Relaxed surfaces of SrNbO3 (Cmcm)

Miller indices refer to the conventional cell with roughly a = 4.0 Å, b = 33.0 Å, c = 4.1 Å. A slab's termination, or an adsorbate's site, needn't be the most stable one. Unless it was free, the lattice is the bulk crystal's, which may come from another functional.

A (010) slab (8 Nb, 24 O and 8 Sr atoms), relaxed in r2SCAN:
40
Lattice="5.7308 0 0 0.1265 5.7294 0 0 0 29.5013" pbc="T T F"
O 2.409 1.929 7.744
O 4.915 5.226 7.749
Sr 4.962 2.045 7.939
Sr 2.363 5.108 7.939
O 0.796 3.577 9.415
O 0.733 0.712 9.664
Nb 2.189 2.153 9.68
O 3.662 3.577 9.664
Nb 5.134 5.001 9.686
O 3.598 0.713 9.914
O 2.079 2.266 11.643
O 5.242 4.891 11.651
Sr 5.055 2.136 11.877
Sr 2.269 5.017 11.877
O 0.732 0.71 13.546
O 3.599 0.712 13.518
O 3.664 3.579 13.546
Nb 2.186 2.157 13.739
O 0.796 3.578 13.69
Nb 5.139 4.997 13.758
Nb 0.743 0.72 15.712
Nb 3.655 3.568 15.712
O 2.209 2.133 15.883
O 5.063 2.143 15.858
O 2.262 5.009 15.858
O 5.119 5.017 15.937
Sr 3.607 0.704 17.586
Sr 0.79 3.584 17.575
O 0.816 0.793 17.811
O 3.579 3.496 17.811
O 5.134 5.002 19.587
Nb 0.741 0.719 19.779
O 5.057 2.137 19.799
Nb 3.655 3.569 19.779
O 2.268 5.016 19.799
O 2.193 2.15 20
Sr 3.695 0.614 21.517
Sr 0.7 3.675 21.516
O 0.524 0.505 21.722
O 3.874 3.782 21.722

A (021) slab (12 Nb, 36 O and 12 Sr atoms), relaxed in r2SCAN:
60
Lattice="4.0073 0 0 -2.0036 16.7859 0 0 0 26.8389" pbc="T T F"
Sr 0 1.539 7.709
O 0 16.764 7.85
O 0 9.943 7.966
Sr 2.004 8.58 8.423
O 2.004 14.713 8.558
Nb 0 14.865 8.661
O 2.004 2.357 9.131
O 2.004 6.242 9.16
O 0 4.246 9.314
O 0 12.746 9.341
Nb 2.004 4.326 9.362
Nb 0 10.866 9.589
O 2.004 10.759 9.787
Nb 2.004 0.307 9.9
O 0 0.507 9.953
O 0 8.824 10.403
O 0 15.098 10.684
Sr 0 6.462 10.909
Sr 2.004 13.411 10.996
O 2.004 4.407 11.282
O 0 11.213 11.676
Sr 0 2.511 11.785
O 2.004 0.911 12.003
Sr 2.004 9.467 12.032
O 2.004 6.977 12.622
O 2.004 15.499 12.733
Nb 0 15.685 12.726
O 0 5.098 13.232
O 0 13.624 13.154
Nb 2.004 5.055 13.276
Nb 0 11.731 13.563
O 2.004 11.688 13.607
O 2.004 3.162 13.685
Nb 2.004 1.101 14.113
O 0 1.287 14.106
O 0 9.809 14.217
Sr 0 7.319 14.807
O 0 15.875 14.836
Sr 2.004 14.275 15.054
O 2.004 5.573 15.162
O 0 12.379 15.557
Sr 0 3.375 15.843
Sr 2.004 10.323 15.93
O 2.004 1.688 16.155
O 2.004 7.962 16.436
O 2.004 16.279 16.886
Nb 0 16.478 16.939
O 0 6.027 17.051
Nb 2.004 5.919 17.25
O 2.004 4.04 17.498
Nb 0 12.46 17.477
O 2.004 12.539 17.525
O 0 10.544 17.678
O 0 14.428 17.708
Nb 2.004 1.92 18.178
O 0 2.073 18.281
Sr 0 8.206 18.416
O 2.004 6.843 18.873
O 2.004 0.021 18.989
Sr 2.004 15.247 19.13

A (150) slab (12 Nb, 36 O and 12 Sr atoms), relaxed in r2SCAN:
60
Lattice="4.0968 0 0 0 19.1141 0 0 0 25.4444" pbc="T T F"
Sr 1.024 14.634 7.462
O 1.024 3.142 7.582
Sr 3.073 1.732 8.309
O 1.024 0.228 8.397
O 3.073 7.497 8.438
O 3.073 14.008 8.375
O 3.073 4.283 8.937
Nb 3.073 12.137 8.901
O 1.024 12.152 8.856
Nb 1.024 4.248 9.05
O 1.024 16.356 9.083
Sr 1.024 8.804 9.27
Nb 3.073 6.207 9.767
Nb 1.024 18.189 9.818
O 1.024 6.264 9.905
O 3.073 18.108 10.016
O 3.073 10.562 10.116
O 1.024 3.008 10.423
Sr 3.073 15.595 10.45
O 3.073 7.875 11.056
O 1.024 0.391 11.276
Sr 1.024 11.964 11.425
O 3.073 5.221 11.604
O 1.024 16.843 11.649
O 1.024 9.496 12.073
Nb 3.073 9.491 12.115
Nb 1.024 2.227 12.288
O 3.073 2.167 12.256
O 1.024 14.103 12.583
Sr 1.024 6.705 12.749
Sr 3.073 18.71 12.696
O 3.073 11.312 12.861
O 1.024 4.134 13.188
Nb 3.073 4.074 13.157
Nb 1.024 15.925 13.33
O 3.073 15.919 13.372
O 1.024 1.08 13.84
O 3.073 8.572 13.796
Sr 3.073 13.452 14.019
O 3.073 5.91 14.168
O 1.024 17.54 14.389
O 3.073 3.293 15.022
Sr 1.024 9.82 14.994
O 1.024 14.853 15.328
O 1.024 7.307 15.428
O 3.073 0.037 15.54
Nb 3.073 7.226 15.627
Nb 1.024 0.094 15.678
Sr 3.073 16.611 16.174
Nb 3.073 2.053 16.394
O 3.073 9.059 16.361
O 1.024 2.018 16.508
Nb 1.024 13.278 16.543
O 3.073 13.263 16.589
O 3.073 6.073 17.047
O 1.024 17.918 17.006
Sr 1.024 4.569 17.135
O 1.024 11.407 17.069
O 3.073 3.159 17.863
Sr 3.073 10.781 17.982

A (110) slab (12 Nb, 36 O and 12 Sr atoms), relaxed in r2SCAN:
60
Lattice="4.0968 0 0 0 16.4012 0 0 0 27.059" pbc="T T F"
O 3.073 1.878 7.853
Sr 1.024 3.282 8.121
O 3.073 5.602 8.156
Sr 1.024 7.25 8.562
O 1.024 9.624 8.981
O 3.073 11.604 9.006
Nb 1.024 11.611 9.055
O 1.024 13.57 9.148
O 3.073 15.47 9.383
Nb 1.024 15.553 9.536
Nb 3.073 1.151 9.626
O 1.024 1.356 9.728
O 3.073 3.304 10.051
O 1.024 5.244 10.112
Nb 3.073 5.233 10.099
O 3.073 7.256 10.369
Sr 3.073 9.653 10.701
O 1.024 11.527 10.979
Sr 3.073 13.473 11.127
O 1.024 15.248 11.415
O 3.073 1.099 11.645
Sr 1.024 2.809 11.902
O 3.073 5.13 12.132
Sr 1.024 6.74 12.359
O 1.024 9.17 12.626
O 3.073 11.145 12.95
Nb 1.024 11.16 12.961
O 1.024 13.095 13.256
O 3.073 14.98 13.381
Nb 1.024 15.174 13.437
Nb 3.073 0.738 13.622
O 1.024 0.932 13.678
O 3.073 2.817 13.803
O 1.024 4.767 14.109
Nb 3.073 4.751 14.099
O 3.073 6.742 14.433
Sr 3.073 9.171 14.7
O 1.024 10.782 14.927
Sr 3.073 13.103 15.157
O 1.024 14.813 15.414
O 3.073 0.664 15.644
Sr 1.024 2.439 15.932
O 3.073 4.385 16.08
Sr 1.024 6.258 16.358
O 1.024 8.655 16.69
O 3.073 10.668 16.947
Nb 1.024 10.678 16.96
O 1.024 12.608 17.008
O 3.073 14.555 17.331
Nb 1.024 14.761 17.433
Nb 3.073 0.358 17.523
O 1.024 0.442 17.676
O 3.073 2.342 17.911
Nb 3.073 4.3 18.004
O 1.024 4.308 18.053
O 3.073 6.287 18.078
Sr 3.073 8.662 18.497
O 1.024 10.31 18.903
Sr 3.073 12.63 18.938
O 1.024 14.034 19.206

A (170) slab (16 Nb, 48 O and 16 Sr atoms), relaxed in r2SCAN:
80
Lattice="4.0968 0 0 0 21.4872 0 0 0 27.6403" pbc="T T F"
O 1.024 3.601 8.148
O 3.073 16.81 8.2
O 3.073 19.854 8.366
O 3.073 13.925 8.483
O 3.073 10.896 8.586
Sr 1.024 15.43 8.715
Nb 1.024 10.962 8.892
Nb 1.024 5.245 9.027
O 3.073 5.393 9.046
Sr 3.073 8.112 9.054
Sr 3.073 2.778 9.349
Sr 1.024 20.709 9.292
Nb 3.073 18.23 9.354
O 1.024 18.246 9.544
Nb 3.073 12.669 9.84
O 1.024 9.467 9.963
O 1.024 12.749 9.965
O 1.024 6.869 10.285
O 1.024 1.36 10.56
O 1.024 4.229 10.757
O 3.073 16.884 10.981
O 3.073 19.629 11.054
O 3.073 11.281 11.445
O 3.073 13.968 11.444
O 3.073 8.214 11.581
Nb 1.024 8.306 11.737
O 3.073 2.691 12.023
Sr 3.073 5.589 11.97
Nb 1.024 2.703 12.067
Sr 1.024 18.267 12.12
O 1.024 15.625 12.528
Nb 3.073 15.632 12.454
Sr 3.073 21.484 12.545
Sr 1.024 12.716 12.614
Nb 3.073 9.955 12.867
O 1.024 10.061 13.03
O 1.024 6.927 13.123
O 1.024 1.308 13.484
O 1.024 4.097 13.459
O 3.073 17.081 13.817
O 1.024 20.101 13.824
O 3.073 11.597 14.182
O 3.073 14.386 14.157
O 3.073 8.767 14.517
O 3.073 5.633 14.61
Nb 1.024 5.739 14.773
Sr 3.073 2.978 15.027
O 3.073 0.069 15.112
Sr 1.024 15.698 15.095
Nb 1.024 0.063 15.186
Sr 3.073 18.914 15.52
O 1.024 13.003 15.617
Nb 3.073 12.991 15.573
Sr 1.024 10.105 15.671
Nb 3.073 7.388 15.903
O 1.024 7.481 16.059
O 1.024 1.726 16.196
O 1.024 4.413 16.195
O 1.024 17.552 16.587
O 1.024 20.297 16.66
O 3.073 11.466 16.883
O 3.073 14.335 17.08
O 3.073 8.826 17.355
O 3.073 2.945 17.676
O 3.073 6.228 17.678
Nb 1.024 3.025 17.8
O 3.073 18.935 18.096
Sr 1.024 12.916 18.291
Sr 3.073 16.472 18.349
Nb 1.024 18.952 18.286
Sr 1.024 7.582 18.587
O 1.024 10.301 18.595
Nb 3.073 10.449 18.613
Nb 3.073 4.732 18.748
Sr 3.073 0.264 18.926
O 1.024 4.798 19.055
O 1.024 1.77 19.157
O 1.024 17.328 19.274
O 1.024 20.371 19.44
O 3.073 12.094 19.492

A (151) slab (16 Nb, 48 O and 16 Sr atoms), relaxed in r2SCAN with the first 26 atoms held:
80
Lattice="5.7308 0 0 1.2745 17.7841 0 0 0 25.8894" pbc="T T F"
O 4.999 1.31 11.496
O 2.133 1.38 11.527
Nb 6.336 12.318 11.645
Nb 0.669 5.466 11.759
O 4.872 16.404 11.877
O 2.007 16.474 11.908
O 6.336 14.108 12.432
Sr 3.534 7.079 12.469
Sr 3.471 14.309 12.52
O 0.669 7.319 12.575
Nb 3.598 0.603 12.75
O 2.07 11.717 12.945
O 4.935 11.716 12.944
O 2.133 4.913 13.081
O 4.999 4.915 13.082
Nb 6.336 16.027 13.276
Sr 0.732 2.322 13.506
O 3.534 9.312 13.451
O 3.598 2.522 13.594
Sr 6.4 9.551 13.557
O 2.196 0.157 14.118
O 5.062 0.226 14.149
Nb 3.534 11.165 14.267
Nb 3.598 4.312 14.382
O 2.07 15.251 14.5
O 4.935 15.32 14.53
O 2.885 12.531 7.719
O 5.084 7.09 8.052
O 2.065 7.399 8.083
O 5.271 14.001 8.21
Sr 0.817 5.008 8.317
Sr 6.46 11.948 8.319
Nb 3.149 1.317 8.38
O 1.617 2.437 8.447
O 3.297 4.912 8.634
O 4.598 2.26 8.961
Nb 3.53 6.766 8.966
Nb 3.655 13.561 9.033
O 4.597 17.328 8.992
O 1.733 17.632 9.29
O 3.141 15.216 9.764
Sr 6.274 15.654 9.795
Sr 0.594 8.159 9.908
Nb 0.637 1.665 10.106
O 3.69 8.343 10.311
O 4.739 12.574 10.335
O 1.97 12.822 10.253
Nb 3.266 17.245 10.53
O 4.957 5.958 10.586
O 2.038 6.126 10.582
Sr 3.544 3.731 10.781
O 0.723 3.667 10.918
O 6.437 10.452 10.889
Sr 3.408 10.561 11.037
O 3.615 12.949 14.927
Sr 0.766 6.075 14.985
Sr 6.409 13.173 15.186
O 3.5 6.141 15.312
Nb 2.101 17.259 15.379
O 5.239 3.979 15.633
O 4.921 10.592 15.637
O 1.952 10.791 15.582
Sr 3.683 8.467 15.973
Nb 3.52 14.763 15.95
Sr 3.691 1.01 16.063
O 0.831 1.48 16.095
O 6.153 8.206 16.09
O 2.985 3.272 16.405
Nb 1.073 3.366 16.605
O 6.413 16.797 16.75
O 3.577 16.77 16.857
Nb 0.877 9.868 16.958
O 2.286 13.873 17.045
O 5.056 13.902 17.214
O 1.271 5.079 17.428
Sr 3.753 5.093 17.573
Nb 5.101 15.778 17.638
Sr 3.664 11.871 17.667
O 2.475 9.448 17.801
O 5.669 10.669 18.271

A (001) slab (12 Nb, 36 O and 12 Sr atoms), relaxed in r2SCAN:
60
Lattice="4.0073 0 0 -2.0036 16.2783 0 0 0 25.6419" pbc="T T F"
O 0 14.977 7.428
O 0 0.887 7.564
O 0 10.83 7.626
Nb 2.004 0.768 7.705
Sr 2.004 13.424 7.743
O 2.004 2.964 7.84
Sr 2.004 9.249 7.912
O 0 4.899 7.993
Nb 2.004 4.874 8.052
O 2.004 6.854 8.108
O 0 13.131 9.454
Nb 0 15.239 9.509
Sr 0 2.659 9.647
Nb 0 11.179 9.561
O 2.004 11.163 9.591
O 2.004 15.07 9.586
O 2.004 1.081 9.758
O 0 9.115 9.813
Sr 0 6.686 9.906
O 2.004 4.827 9.972
O 0 11.227 11.615
O 0 15.109 11.639
Sr 2.004 9.443 11.718
Sr 2.004 13.469 11.724
Nb 2.004 0.943 11.929
O 0 1.115 11.869
O 2.004 6.98 11.871
O 0 5.019 12.023
Nb 2.004 4.953 12.01
O 2.004 3.034 12.065
Nb 0 11.325 13.632
O 2.004 11.259 13.619
O 0 13.245 13.577
Nb 0 15.336 13.713
O 0 9.298 13.771
O 2.004 15.164 13.773
Sr 0 2.809 13.918
Sr 0 6.836 13.923
O 2.004 1.169 14.003
O 2.004 5.051 14.027
Sr 2.004 9.592 15.736
O 0 11.451 15.67
O 2.004 7.164 15.829
O 0 15.197 15.884
Sr 2.004 13.62 15.995
Nb 2.004 1.04 16.133
O 0 1.209 16.056
O 0 5.115 16.051
Nb 2.004 5.099 16.081
O 2.004 3.147 16.188
O 0 9.424 17.533
Nb 0 11.404 17.59
O 2.004 11.38 17.648
Sr 0 7.029 17.73
O 0 13.314 17.802
Sr 0 2.854 17.899
Nb 0 15.51 17.937
O 2.004 5.448 18.016
O 2.004 15.391 18.078
O 2.004 1.302 18.213

A (151) slab (16 Nb, 48 O and 16 Sr atoms), relaxed in r2SCAN with the first 26 atoms held:
80
Lattice="5.7308 0 0 1.2745 17.7841 0 0 0 25.7525" pbc="T T F"
O 2.07 2.464 11.359
O 4.935 2.533 11.39
Nb 3.408 13.472 11.508
Nb 3.471 6.619 11.623
O 1.943 17.558 11.741
O 4.809 17.627 11.771
Sr 0.606 8.233 12.333
O 3.408 15.262 12.295
O 3.471 8.473 12.438
Sr 6.273 15.462 12.384
Nb 0.669 1.757 12.613
O 2.007 12.869 12.807
O 4.872 12.871 12.808
O 2.07 6.068 12.945
O 4.935 6.067 12.944
Nb 3.408 17.181 13.14
O 6.336 10.465 13.315
Sr 3.534 3.475 13.369
Sr 3.471 10.705 13.42
O 0.669 3.676 13.457
O 4.999 1.31 13.981
O 2.133 1.38 14.012
Nb 6.336 12.318 14.13
Nb 0.669 5.466 14.245
O 4.872 16.404 14.363
O 2.007 16.474 14.393
O 2.077 8.358 7.986
O 4.912 9.48 8.143
O 5.682 6.479 8.188
Sr 3.923 11.89 8.169
Nb 0.277 2.452 8.307
Sr 3.304 5.93 8.292
O 4.491 3.592 8.35
O 6.053 12.713 8.487
O 1.719 3.542 8.801
Nb 6.151 8.205 8.762
O 0.39 0.639 8.853
O 3.199 0.957 9.194
Nb 5.809 14.359 9.422
O 3.897 14.159 9.468
O 5.846 16.257 9.721
Sr 3.245 16.698 9.745
Nb 3.45 2.791 9.968
Sr 3.261 9.24 9.968
O 0.869 9.43 10.313
Nb 4.771 0.569 10.386
O 2.026 6.964 10.386
O 4.819 7.345 10.422
O 1.614 14.042 10.562
Sr 0.519 4.882 10.653
O 3.437 11.64 10.654
O 3.612 4.819 10.767
Sr 6.383 11.65 10.937
Sr 3.425 7.287 14.816
O 6.195 14.118 14.986
O 0.639 7.297 15.098
Sr 3.557 14.056 15.1
O 2.463 4.896 15.19
O 4.988 11.593 15.33
Nb 3.762 0.585 15.367
O 3.207 9.508 15.439
O 2.051 11.973 15.366
Sr 0.816 9.697 15.784
Nb 6.357 16.146 15.785
Sr 0.831 2.239 16.008
O 3.961 2.68 16.031
Nb 3.999 4.579 16.33
O 5.91 4.779 16.285
O 5.334 0.196 16.559
O 2.413 0.514 16.9
Nb 3.657 10.733 16.99
O 2.358 15.396 16.952
O 3.755 6.225 17.266
O 5.316 15.346 17.402
Nb 3.8 16.486 17.445
Sr 6.504 13.008 17.461
Sr 5.885 7.048 17.584
O 4.896 9.458 17.61
O 4.126 12.459 17.564
O 2 10.579 17.766

A (041) slab (12 Nb, 36 O and 12 Sr atoms), relaxed in r2SCAN:
60
Lattice="4.0073 0 0 -2.0036 18.2241 0 0 0 27.2289" pbc="T T F"
Sr 2.004 14.471 7.489
O 0 13.119 8.083
O 2.004 1.109 8.168
O 0 15.748 8.29
O 2.004 17.544 8.947
Nb 0 17.618 8.851
O 2.004 11.423 9.351
Nb 0 11.595 9.42
Sr 0 1.822 9.669
O 0 6.695 9.778
Nb 0 14.088 9.975
O 2.004 14.331 9.956
Sr 2.004 5.45 10.564
O 0 9.748 10.622
O 0 18.145 10.705
O 2.004 2.876 11.055
Nb 0 7.918 11.193
O 0 12.405 11.266
O 2.004 7.876 11.381
Sr 2.004 16.596 11.569
Sr 2.004 10.742 11.997
O 0 15.113 12.016
O 0 1.282 12.278
O 0 5.98 12.325
Nb 2.004 1.226 12.357
Nb 0 13.325 13.144
O 0 8.554 13.216
O 2.004 13.149 13.195
O 0 17.764 13.332
Sr 0 3.796 13.411
Sr 2.004 7.061 13.817
O 0 11.317 13.897
O 2.004 2.303 14.013
O 2.004 15.932 14.034
Nb 0 15.755 14.085
O 2.004 4.877 14.904
Nb 0 9.63 14.872
O 2.004 9.574 14.951
Sr 0 0.115 15.232
O 0 13.967 15.212
Sr 2.004 12.485 15.66
O 0 2.981 15.848
Nb 2.004 2.938 16.036
O 0 16.675 15.963
O 0 7.98 16.174
O 0 10.935 16.524
O 2.004 1.108 16.606
Sr 0 5.406 16.665
O 2.004 14.75 17.273
Nb 0 14.992 17.254
O 2.004 4.161 17.451
Sr 2.004 9.035 17.56
Nb 0 17.485 17.809
O 2.004 17.657 17.878
O 2.004 11.537 18.282
Nb 0 11.463 18.377
O 0 13.333 18.939
O 0 9.747 19.061
O 0 15.962 19.145
Sr 2.004 14.609 19.74
